Relaxed surfaces of Hf3B4InPb (P3m1)

Miller indices refer to the conventional cell with roughly a = 3.2 Å, c = 15.1 Å. A slab's termination, or an adsorbate's site, needn't be the most stable one. Unless it was free, the lattice is the bulk crystal's, which may come from another functional.

A (0001) slab (4 B, 3 Hf, 1 In and 1 Pb atoms), relaxed in r2SCAN with the first 5 atoms held:
9
Lattice="3.1936 0 0 -1.5968 2.7657 0 0 0 26.8345" pbc="T T F"
B 1.597 0.922 11.734
B 0 1.844 11.74
Hf 0 0 13.467
B 1.597 0.922 15.213
B 0 1.844 15.201
Pb 0 1.844 7.382
Hf 0 0 10.09
Hf 0 0 16.853
In 0 1.844 19.36

A (11-20) slab (28 B, 21 Hf, 7 In and 7 Pb atoms), relaxed in r2SCAN:
63
Lattice="5.5315 0 0 0 14.8745 0 0 0 24.5808" pbc="T T F"
Pb 4.534 9.013 7.062
In 4.438 5.921 7.427
Hf 2.822 11.721 7.438
Hf 2.804 3.148 7.458
Hf 2.798 14.861 7.547
B 0.925 1.726 7.607
B 4.653 1.711 7.614
B 0.93 13.143 7.604
B 4.659 13.169 7.61
Pb 1.818 8.94 8.635
In 1.733 5.857 8.914
Hf 0.019 11.485 9.044
B 1.862 1.705 9.145
Hf 0.005 3.38 9.069
B 1.868 13.149 9.141
Hf 0.021 14.87 9.099
B 3.702 1.717 9.156
B 3.707 13.143 9.152
Pb 4.554 8.876 10.481
B 4.618 1.745 10.719
B 0.94 1.751 10.717
Hf 2.776 3.42 10.687
In 4.58 5.893 10.664
Hf 2.778 11.445 10.686
B 0.941 13.095 10.713
B 4.619 13.106 10.716
Hf 2.782 14.863 10.733
B 1.852 1.749 12.29
B 3.707 1.759 12.29
Hf 0.02 3.435 12.29
In 1.829 5.901 12.29
Pb 1.816 8.884 12.29
Hf 0.005 11.413 12.29
B 1.849 13.102 12.29
B 3.707 13.091 12.29
Hf 0.014 14.858 12.29
Hf 2.782 14.863 13.848
B 4.618 1.745 13.862
B 0.94 1.751 13.864
Hf 2.776 3.42 13.894
In 4.58 5.893 13.917
Hf 2.778 11.445 13.895
B 0.941 13.095 13.868
B 4.619 13.106 13.865
Pb 4.554 8.876 14.1
B 1.862 1.705 15.435
B 3.702 1.717 15.425
B 1.868 13.149 15.44
B 3.707 13.143 15.429
Hf 0.005 3.38 15.511
Hf 0.019 11.485 15.537
Hf 0.021 14.87 15.482
In 1.733 5.857 15.667
Pb 1.818 8.94 15.946
B 0.925 1.726 16.974
B 4.653 1.711 16.967
B 0.93 13.143 16.977
B 4.659 13.169 16.971
Hf 2.798 14.861 17.034
Hf 2.804 3.148 17.123
Hf 2.822 11.721 17.142
In 4.438 5.921 17.154
Pb 4.534 9.013 17.518

A (11-21) slab (28 B, 21 Hf, 7 In and 7 Pb atoms), relaxed in r2SCAN with the first 25 atoms held:
63
Lattice="5.5315 0 0 2.7657 14.9599 0 0 0 25.8391" pbc="T T F"
B 3.688 12.722 10.853
B 7.375 12.728 10.853
Hf 5.531 14.445 11.038
B 0.922 1.221 11.224
B 4.61 1.208 11.223
Hf 2.766 2.878 11.402
In 4.61 5.319 11.664
Pb 4.61 8.341 11.988
Hf 2.766 10.9 12.263
B 4.61 12.557 12.441
B 6.453 12.551 12.44
Hf 2.766 14.274 12.625
B 1.844 1.038 12.81
B 3.688 1.05 12.812
Hf 5.531 2.708 12.99
In 1.844 5.148 13.252
Pb 1.844 8.171 13.576
Hf 5.531 10.729 13.851
B 3.688 12.381 14.028
B 7.375 12.387 14.029
Hf 5.531 14.104 14.213
B 0.922 0.88 14.399
B 4.61 0.867 14.398
Hf 2.766 2.537 14.577
In 4.61 4.978 14.839
Hf 5.523 11.702 7.474
B 3.678 13.075 7.766
B 7.414 13.057 7.76
Hf 5.542 14.799 7.89
B 4.631 1.534 8.138
B 0.907 1.554 8.136
Hf 2.78 2.984 8.148
Pb 4.633 8.866 8.134
In 4.455 5.746 8.445
Hf 2.782 11.276 9.086
B 4.617 12.925 9.304
B 6.458 12.918 9.302
Hf 2.768 14.626 9.424
B 1.848 1.361 9.663
B 3.685 1.372 9.674
Hf 5.526 3.034 9.777
In 1.749 5.476 9.905
Pb 1.917 8.5 9.892
Hf 5.539 11.068 10.664
Pb 4.65 7.998 15.407
Hf 2.762 10.559 15.489
B 4.612 12.226 15.597
B 6.451 12.216 15.591
Hf 2.769 13.932 15.829
B 3.688 0.692 15.947
B 1.849 0.678 15.957
Hf 5.526 2.351 16.196
In 1.77 4.799 16.611
Pb 1.927 7.826 17.137
B 3.674 12.055 17.12
B 7.402 12.061 17.12
Hf 5.537 10.587 17.167
Hf 5.545 13.758 17.372
B 4.638 0.538 17.48
B 0.91 0.553 17.489
Hf 2.792 1.951 17.775
In 4.498 4.772 18.121
Pb 4.708 7.802 18.717

A (11-22) slab (28 B, 21 Hf, 7 In and 7 Pb atoms), relaxed in r2SCAN with the first 25 atoms held:
63
Lattice="5.5315 0 0 0 15.2134 0 0 0 25.7962" pbc="T T F"
In 4.61 4.727 11.005
B 1.844 12.18 10.972
B 3.688 12.175 10.971
Hf 0 13.869 11.335
Pb 4.61 7.699 11.644
B 1.844 0.35 11.699
B 3.688 0.363 11.701
Hf 0 1.992 12.051
Hf 2.766 10.215 12.184
B 0.922 11.839 12.532
B 4.61 11.845 12.534
In 1.844 4.392 12.567
Hf 2.766 13.534 12.896
Pb 1.844 7.364 13.205
B 0.922 0.027 13.263
B 4.61 0.015 13.26
Hf 2.766 1.657 13.613
Hf 0 9.88 13.745
In 4.61 4.057 14.128
B 1.844 11.51 14.095
B 3.688 11.504 14.094
Hf 0 13.198 14.457
Pb 4.61 7.029 14.766
B 1.844 14.893 14.821
B 3.688 14.906 14.824
Hf 5.518 11.567 7.478
Pb 4.664 8.741 7.811
B 1.882 12.862 7.931
B 3.669 12.874 7.938
In 4.656 5.674 7.981
Hf 0.004 14.592 8.243
B 1.863 1.015 8.672
B 3.671 1.023 8.669
Hf 0.002 2.501 8.811
Hf 2.777 10.943 9.057
In 1.88 4.999 9.277
B 0.924 12.55 9.444
B 4.614 12.558 9.449
Pb 1.936 8.068 9.521
Hf 2.764 14.231 9.755
B 0.918 0.698 10.173
B 4.613 0.684 10.165
Hf 2.767 2.322 10.453
Hf 0.003 10.562 10.6
Hf 0.016 1.315 15.191
Hf 2.761 9.544 15.351
B 0.917 11.171 15.627
B 4.608 11.183 15.631
In 1.779 3.783 15.872
Hf 2.764 12.851 16.045
B 0.92 14.532 16.343
B 4.609 14.529 16.34
Pb 1.884 6.739 16.631
Hf 2.764 0.943 16.733
Hf 0.005 9.37 16.992
B 3.669 10.841 17.132
B 1.86 10.854 17.134
In 4.586 3.375 17.417
Hf 0.007 12.506 17.552
B 3.669 14.239 17.852
B 1.866 14.254 17.864
Pb 4.651 6.358 18.138
Hf 5.51 0.365 18.268

A (11-21) slab (28 B, 21 Hf, 7 In and 7 Pb atoms), relaxed in r2SCAN with the first 25 atoms held:
63
Lattice="5.5315 0 0 2.7657 14.9599 0 0 0 25.8518" pbc="T T F"
Pb 1.844 8.512 11
Hf 5.531 11.07 11.274
B 3.688 12.722 11.452
B 7.375 12.728 11.452
Hf 5.531 14.445 11.637
B 0.922 1.221 11.823
B 4.61 1.208 11.822
Hf 2.766 2.878 12.001
In 4.61 5.319 12.263
Pb 4.61 8.341 12.588
Hf 2.766 10.9 12.862
B 4.61 12.557 13.04
B 6.453 12.551 13.039
Hf 2.766 14.274 13.224
B 1.844 1.038 13.409
B 3.688 1.05 13.411
Hf 5.531 2.708 13.589
In 1.844 5.148 13.851
Pb 1.844 8.171 14.175
Hf 5.531 10.729 14.45
B 3.688 12.381 14.627
B 7.375 12.387 14.628
Hf 5.531 14.104 14.812
B 0.922 0.88 14.999
B 4.61 0.867 14.997
Pb 1.762 9.056 7.447
In 1.908 5.958 7.509
Hf 5.568 11.675 8.057
B 3.674 13.063 8.362
B 7.407 13.094 8.376
Hf 5.544 14.806 8.482
B 0.911 1.552 8.741
B 4.639 1.557 8.741
Hf 2.768 3.035 8.7
In 4.633 5.661 8.982
Pb 4.571 8.783 9.002
Hf 2.764 11.27 9.644
B 4.616 12.922 9.892
B 6.456 12.916 9.901
Hf 2.769 14.633 10.025
B 1.85 1.371 10.257
B 3.687 1.387 10.263
Hf 5.538 3.042 10.379
In 1.89 5.472 10.649
Hf 2.779 2.533 15.19
In 4.537 5.02 15.595
Hf 2.768 10.567 16.085
Pb 4.593 8.024 16.157
B 4.615 12.233 16.188
B 6.457 12.227 16.178
Hf 2.769 13.935 16.428
B 1.846 0.67 16.544
B 3.688 0.675 16.546
Hf 5.532 2.326 16.767
In 1.768 4.832 17.158
Pb 1.773 7.889 17.732
Hf 5.566 10.616 17.706
B 3.679 12.044 17.715
B 7.406 12.072 17.714
Hf 5.545 13.753 17.957
B 0.907 0.541 18.08
B 4.634 0.555 18.088
Hf 2.746 1.914 18.349

A (21-30) slab (40 B, 30 Hf, 10 In and 10 Pb atoms), relaxed in r2SCAN with the first 36 atoms held:
90
Lattice="8.4495 0 0 0 14.8745 0 0 0 25.1051" pbc="T T F"
B 0 1.742 10.636
B 0 13.138 10.636
Hf 1.811 3.409 10.985
Hf 1.811 11.477 10.985
Hf 1.811 14.87 10.985
B 3.621 1.729 11.333
In 3.621 5.863 11.333
Pb 3.621 8.903 11.333
B 3.621 13.144 11.333
B 5.432 1.742 11.681
B 5.432 13.138 11.681
Hf 7.242 3.409 12.03
Hf 7.242 11.477 12.03
Hf 7.242 14.87 12.03
B 0.604 1.729 12.378
In 0.604 5.863 12.378
Pb 0.604 8.903 12.378
B 0.604 13.144 12.378
B 2.414 1.742 12.727
B 2.414 13.138 12.727
Hf 4.225 3.409 13.075
Hf 4.225 11.477 13.075
Hf 4.225 14.87 13.075
B 6.035 1.729 13.424
In 6.035 5.863 13.424
Pb 6.035 8.903 13.424
B 6.035 13.144 13.424
B 7.846 1.742 13.772
B 7.846 13.138 13.772
Hf 1.207 3.409 14.121
Hf 1.207 11.477 14.121
Hf 1.207 14.87 14.121
B 3.018 1.729 14.469
In 3.018 5.863 14.469
Pb 3.018 8.903 14.469
B 3.018 13.144 14.469
B 0.783 1.713 7.63
B 0.784 13.167 7.627
Hf 2.477 3.187 7.821
Hf 2.484 11.697 7.811
Hf 2.465 0 7.882
Pb 4.129 8.969 7.918
In 4.07 5.921 8.204
B 4.244 1.742 8.331
B 4.251 13.143 8.334
B 5.953 1.751 8.662
Pb 1.121 9.014 8.727
B 5.962 13.127 8.659
Hf 7.846 0 8.849
Hf 7.858 3.198 8.779
Hf 7.868 11.672 8.803
In 1.056 5.835 9.021
B 1.247 1.679 9.302
B 1.248 13.196 9.299
B 3.029 1.721 9.66
B 3.034 13.16 9.655
Hf 4.849 0.002 9.934
Hf 4.815 3.414 9.941
Pb 6.673 8.9 9.925
Hf 4.831 11.468 9.922
In 6.63 5.859 10.062
B 6.64 1.714 10.31
B 6.643 13.162 10.314
B 4.824 1.728 14.793
B 4.826 13.145 14.798
Hf 6.629 -0.001 15.181
Hf 6.642 3.403 15.188
Hf 6.648 11.461 15.197
B 8.443 1.715 15.456
B 8.443 13.154 15.46
In 8.361 5.865 15.661
B 1.788 1.698 15.794
Pb 8.391 8.948 15.843
B 1.793 13.187 15.796
Hf 3.634 0.002 16.252
Hf 3.617 3.249 16.339
Hf 3.616 11.625 16.343
B 5.519 1.745 16.444
B 5.527 13.129 16.448
In 5.337 5.895 16.605
B 7.239 1.755 16.785
Pb 5.329 8.96 16.829
B 7.239 13.108 16.791
Hf 0.577 -0.001 17.225
Hf 0.607 3.189 17.297
Hf 0.631 11.686 17.303
B 2.261 1.683 17.466
B 2.273 13.204 17.465
In 2.298 5.886 17.608
Pb 2.293 8.983 17.874

A (10-12) slab (16 B, 12 Hf, 4 In and 4 Pb atoms), relaxed in r2SCAN with the first 13 atoms held:
36
Lattice="3.1936 0 0 0 15.8697 0 0 0 25.5889" pbc="T T F"
B 1.597 0.026 11.24
Hf 0 13.938 11.495
In 0 4.21 11.812
B 1.597 11.998 11.757
B 0 11.671 12.619
Hf 0 1.267 12.685
Pb 0 7.06 12.872
Hf 1.597 9.793 12.904
B 1.597 15.241 12.963
B 0 14.932 13.832
Hf 1.597 12.974 14.087
B 0 11.034 14.349
In 1.597 3.246 14.404
Hf 0 2.945 7.491
B 1.597 1.331 7.938
B 0 0.917 8.65
In 1.597 5.155 8.98
Hf 1.597 14.851 8.967
B 0 13.025 9.273
Pb 1.597 8.102 9.92
B 1.597 12.613 9.956
Hf 1.597 2.238 10.149
B 0 0.318 10.372
Hf 0 10.789 10.355
B 1.597 10.702 15.213
Hf 1.597 0.254 15.335
Hf 0 8.805 15.448
B 0 14.259 15.615
Pb 1.597 6.02 15.706
B 1.597 13.839 16.31
Hf 0 12.04 16.63
In 0 2.384 17.008
B 1.597 10.101 16.957
B 0 9.654 17.65
Hf 1.597 8.015 18.118
Pb 0 5.214 18.491

A (21-30) slab (40 B, 30 Hf, 10 In and 10 Pb atoms), relaxed in r2SCAN with the first 34 atoms held:
90
Lattice="8.4495 0 0 0 14.8745 0 0 0 25.4535" pbc="T T F"
Hf 1.811 3.409 10.985
Hf 1.811 11.477 10.985
Hf 1.811 14.87 10.985
B 3.621 1.729 11.333
In 3.621 5.863 11.333
Pb 3.621 8.903 11.333
B 3.621 13.144 11.333
B 5.432 1.742 11.681
B 5.432 13.138 11.681
Hf 7.242 3.409 12.03
Hf 7.242 11.477 12.03
Hf 7.242 14.87 12.03
B 0.604 1.729 12.378
In 0.604 5.863 12.378
Pb 0.604 8.903 12.378
B 0.604 13.144 12.378
B 2.414 1.742 12.727
B 2.414 13.138 12.727
Hf 4.225 3.409 13.075
Hf 4.225 11.477 13.075
Hf 4.225 14.87 13.075
B 6.035 1.729 13.424
In 6.035 5.863 13.424
Pb 6.035 8.903 13.424
B 6.035 13.144 13.424
B 7.846 1.742 13.772
B 7.846 13.138 13.772
Hf 1.207 3.409 14.121
Hf 1.207 11.477 14.121
Hf 1.207 14.87 14.121
B 3.018 1.729 14.469
In 3.018 5.863 14.469
Pb 3.018 8.903 14.469
B 3.018 13.144 14.469
B 0.77 13.214 7.63
Hf 2.464 11.71 7.82
Hf 2.504 3.244 7.933
Pb 4.12 8.983 7.907
Hf 2.5 14.828 7.93
In 4.034 5.942 8.205
B 4.236 1.751 8.291
B 4.247 13.17 8.334
B 5.994 1.753 8.635
Pb 1.115 9.01 8.73
B 5.969 13.146 8.671
Hf 7.876 11.677 8.806
Hf 7.84 3.233 8.856
In 1.011 5.843 8.946
Hf 7.83 14.849 8.861
B 1.242 1.715 9.279
B 1.254 13.183 9.313
B 3.012 1.704 9.659
B 3.032 13.15 9.667
Hf 4.849 0.005 9.924
Hf 4.803 3.402 9.916
Pb 6.665 8.901 9.925
Hf 4.844 11.478 9.913
In 6.624 5.856 10.054
B 6.632 1.713 10.313
B 6.641 13.15 10.324
B 8.446 1.724 10.64
B 8.448 13.147 10.65
B 4.819 1.746 14.831
B 4.833 13.121 14.783
Hf 6.626 0.008 15.214
Hf 6.637 3.394 15.231
Hf 6.637 11.465 15.2
B 0.004 1.713 15.484
B 8.438 13.152 15.455
In 8.381 5.875 15.614
B 1.812 1.716 15.828
Pb 8.381 8.949 15.84
B 1.779 13.161 15.785
Hf 3.592 3.48 16.177
Hf 3.631 14.786 16.222
Hf 3.613 11.595 16.323
B 5.52 13.128 16.437
B 5.447 1.76 16.626
In 5.382 5.946 16.6
B 7.29 1.787 16.844
Pb 5.326 8.978 16.833
B 7.241 13.143 16.792
Hf 0.6 14.845 17.214
Hf 0.642 3.217 17.267
Hf 0.625 11.677 17.299
B 2.471 1.731 17.493
B 2.27 13.18 17.453
B 4.082 1.735 17.568
In 2.312 5.972 17.584
Pb 2.281 9.017 17.878

A (21-31) slab (40 B, 30 Hf, 10 In and 10 Pb atoms), relaxed in r2SCAN with the first 36 atoms held:
90
Lattice="8.4495 0 0 3.0177 14.9112 0 0 0 25.9307" pbc="T T F"
In 1.207 5.605 10.918
B 3.018 1.469 10.977
Hf 7.846 11.228 10.964
Pb 9.657 8.637 11.131
Hf 7.846 14.614 11.202
Hf 4.828 3.107 11.441
B 9.657 12.867 11.429
B 6.639 1.408 11.671
B 3.018 12.837 11.776
B 8.449 1.396 12.02
In 6.639 5.531 11.961
Hf 4.828 11.155 12.007
Pb 6.639 8.564 12.174
Hf 4.828 14.541 12.245
Hf 1.811 3.034 12.484
B 6.639 12.794 12.471
B 3.621 1.334 12.714
B 8.449 12.763 12.818
In 3.621 5.458 13.004
Hf 10.26 11.082 13.05
B 5.432 1.323 13.062
Pb 3.621 8.491 13.217
Hf 10.26 14.467 13.288
Hf 7.242 2.961 13.527
B 3.621 12.72 13.514
B 0.604 1.261 13.757
B 5.432 12.69 13.861
In 9.053 5.385 14.047
B 2.414 1.249 14.105
Hf 7.242 11.009 14.092
Pb 9.053 8.417 14.26
Hf 7.242 14.394 14.33
Hf 4.225 2.888 14.57
B 9.053 12.647 14.557
B 6.035 1.188 14.799
B 10.864 12.617 14.904
B 1.974 1.668 7.892
B 3.596 1.655 7.946
Hf 8.515 14.858 8.193
Hf 5.474 3.137 8.32
B 7.217 1.629 8.63
B 10.35 13.126 8.557
B 3.583 13.008 8.744
In 7.15 5.792 8.838
B 0.612 1.635 8.861
Pb 7.174 8.86 8.882
Hf 5.447 11.545 8.891
Hf 5.436 14.699 9.153
Hf 2.467 3.261 9.433
B 7.255 13.042 9.401
B 4.248 1.529 9.613
Pb 4.114 8.809 9.611
In 4.143 5.754 9.669
B 9.054 12.941 9.657
B 6.042 1.504 9.982
Hf 2.444 11.333 9.974
Hf 10.89 14.729 10.162
Hf 7.835 3.171 10.347
B 4.231 12.93 10.433
B 1.217 1.488 10.626
B 6.048 12.928 10.764
B 7.854 1.17 15.11
In 5.97 5.301 15.122
Hf 4.225 10.93 15.128
Hf 4.223 14.328 15.38
Hf 1.219 2.793 15.649
Pb 6.004 8.339 15.598
B 6.04 12.578 15.583
B 3.027 1.086 15.78
B 7.854 12.56 15.91
B 4.806 1.084 16.144
Hf 9.646 10.835 16.177
In 2.951 5.251 16.354
Hf 9.689 14.266 16.425
B 3.011 12.536 16.602
Hf 6.66 2.621 16.733
B 8.494 1.058 16.785
Pb 2.955 8.342 16.79
B 4.832 12.459 16.896
B 1.823 1.006 17.144
In 8.352 5.228 17.194
Hf 6.641 10.922 17.295
Hf 6.618 14.157 17.369
Hf 3.596 2.511 17.62
B 8.484 12.476 17.592
Pb 8.342 8.259 17.818
B 10.184 12.315 17.851
In 5.332 5.054 18.26
Hf 3.642 11.041 18.262
Pb 5.283 8.302 18.875

A (21-32) slab (40 B, 30 Hf, 10 In and 10 Pb atoms), relaxed in r2SCAN with the first 31 atoms held:
90
Lattice="8.4495 0 0 -2.4141 15.0207 0 0 0 25.4395" pbc="T T F"
B 3.018 1.192 11.064
Hf 2.414 14.435 11.166
In 1.207 5.321 11.292
B 4.225 12.676 11.27
Hf 4.828 2.794 11.641
B 6.035 12.622 11.615
Pb 1.207 8.332 11.715
Hf -0.604 10.928 11.728
B 6.639 1.082 11.752
B 0 1.046 12.099
Hf -0.604 14.289 12.201
In 6.639 5.176 12.327
B 1.207 12.531 12.306
B 3.018 12.476 12.65
Hf 1.811 2.648 12.676
B 3.621 0.937 12.787
Pb 6.639 8.186 12.751
Hf 4.828 10.783 12.764
B 5.432 0.901 13.134
Hf 4.828 14.144 13.236
B -1.811 12.385 13.341
In 3.621 5.03 13.363
Hf 7.242 2.503 13.711
B 0 12.331 13.685
B 0.604 0.791 13.822
Pb 3.621 8.041 13.786
Hf 1.811 10.637 13.799
B 2.414 0.755 14.169
Hf 1.811 13.998 14.271
In 0.604 4.885 14.398
B 3.621 12.24 14.376
Hf 0.053 3.053 7.496
B 1.906 1.739 7.816
B 3.608 1.587 8.058
In 1.597 5.752 8.178
Hf 3.036 14.899 8.18
Pb 1.696 8.858 8.344
B 4.913 13.156 8.42
Hf 5.463 3.069 8.493
Hf 0.007 11.557 8.64
B -1.856 13.039 8.597
B 7.255 1.527 8.744
In 7.087 5.597 8.884
B 0.619 1.459 9.061
Hf 0.002 14.718 9.102
Pb -1.292 8.742 9.199
B 1.813 13.018 9.245
B 3.62 12.894 9.507
Hf 2.432 3.089 9.601
B 4.231 1.345 9.722
Hf 5.466 11.265 9.705
In 4.238 5.486 10.035
B 6.042 1.323 10.054
Hf 5.448 14.61 10.168
B -1.199 12.828 10.276
Pb 4.209 8.475 10.358
Hf 7.848 2.958 10.614
Hf 2.394 11.082 10.643
B 0.608 12.803 10.603
B 1.212 1.23 10.735
B 5.433 12.177 14.702
B 6.04 0.619 14.841
Hf 4.234 2.335 14.792
Hf -1.197 10.469 14.82
Pb 0.576 7.856 15.092
B 7.848 0.594 15.155
Hf -1.215 13.821 15.266
B 0.61 12.102 15.396
In 5.957 4.725 15.585
B 2.42 12.052 15.716
Hf 1.205 2.184 15.805
Hf 4.212 10.324 15.872
B 3.038 0.516 15.951
B 4.846 0.41 16.2
Pb 5.985 7.789 16.294
Hf 4.236 13.717 16.331
B 6.034 11.963 16.39
In 2.968 4.649 16.531
B -0.594 11.875 16.688
B 0.057 0.351 16.825
Hf 6.705 1.873 16.813
B 1.731 0.232 17.014
Hf 1.208 10.312 16.974
Pb 2.937 7.641 17.295
Hf 1.22 13.529 17.27
B 3.05 11.844 17.389
In -0.105 4.56 17.503
B 4.758 11.684 17.632
Hf 6.66 10.384 17.958
Pb -0.142 7.636 18.367
